Relaxed structures from a DFT study of the aqueous cleavage of the Si-O bond of Si(OH)3-OTi(OH)3 (a cluster model of a silicate of Ti) by water; 3 further explicit waters

They can include metastable forms and fragments. Learned potentials proposed many of the starting structures.

The reactants' complex (14 H, 11 O, 1 Si and 1 Ti atoms, singlet), relaxed in B3LYP-D4 in a continuum of water:
27
pbc="F F F"
O -3.29 0.605 2.06
Ti -1.641 0.711 1.294
O -0.866 2.271 1.76
O -0.566 -0.67 1.801
O -1.72 0.658 -0.536
Si -0.975 0.302 -1.94
O -1.68 1.057 -3.211
O -1.125 -1.277 -2.315
O 0.616 0.694 -1.814
O 2.092 -0.165 1.526
O 1.442 2.18 0.312
O 2.137 -1.522 -0.817
O -0.342 -2.677 -0.109
H -3.859 -0.182 2.039
H -0.007 2.453 1.298
H 0.417 -0.517 1.832
H -1.597 2.019 -3.284
H -0.895 -1.902 -1.583
H 0.905 1.313 -1.094
H 2.251 -0.722 0.717
H 2.799 -0.376 2.154
H 2.143 2.84 0.2
H 1.843 1.43 0.819
H 1.382 -2.113 -0.612
H 1.718 -0.78 -1.302
H -0.524 -2.075 0.651
H -0.657 -3.555 0.155

The products' complex (14 H, 11 O, 1 Si and 1 Ti atoms, singlet), relaxed in B3LYP-D4 in a continuum of water:
27
pbc="F F F"
O -3.352 -2.241 -1.406
Ti -1.862 -1.279 -0.939
O -0.374 -2.271 -1.161
O -1.921 -0.76 0.833
O -1.803 0.201 -1.971
Si 0.499 1.966 1.135
O 0.921 2.739 -0.235
O 0.942 2.934 2.384
O -1.103 1.756 1.338
O 0.662 1.235 -2.475
O 1.274 0.514 1.141
O 0.13 -1.551 2.503
O 1.903 -0.792 -1.168
H -3.689 -2.989 -0.887
H 0.52 -1.835 -1.188
H -1.296 -1.172 1.476
H 0.836 2.259 -1.098
H 1.824 3.334 2.362
H -1.48 0.863 1.119
H 1.238 0.477 -2.207
H 0.963 1.522 -3.351
H -0.946 0.635 -2.221
H 0.913 -0.214 1.707
H 0.024 -1.474 3.465
H 0.55 -2.414 2.359
H 2.817 -1.11 -1.22
H 1.811 -0.331 -0.297

An intermediate (14 H, 11 O, 1 Si and 1 Ti atoms, singlet), relaxed in B3LYP-D4 in a continuum of water:
27
pbc="F F F"
O 2.416 -1.376 0.134
Ti 0.64 -2.038 0.141
O 0.512 -3.628 1.058
O 0.072 -2.298 -1.573
O -0.267 -0.757 0.869
Si -1.222 0.62 1.478
O -1.58 -0.241 2.883
O -2.181 1.975 2.016
O -2.149 0.53 0.06
O 2.182 1.156 -0.122
O 0.218 1.546 1.432
O -1.086 0.057 -2.352
O 1.197 1.509 -2.464
H 3.12 -1.839 -0.348
H 0.167 -3.719 1.96
H -0.382 -1.532 -2.004
H -1.149 -1.107 2.914
H -2.136 2.137 2.968
H -2.856 1.191 0.041
H 2.38 0.151 -0.04
H 1.82 1.303 -1.074
H 0.077 2.476 1.665
H 1.389 1.333 0.521
H -1.528 0.252 -1.48
H -1.764 0.178 -3.034
H 1.757 1.131 -3.16
H 0.351 0.988 -2.489
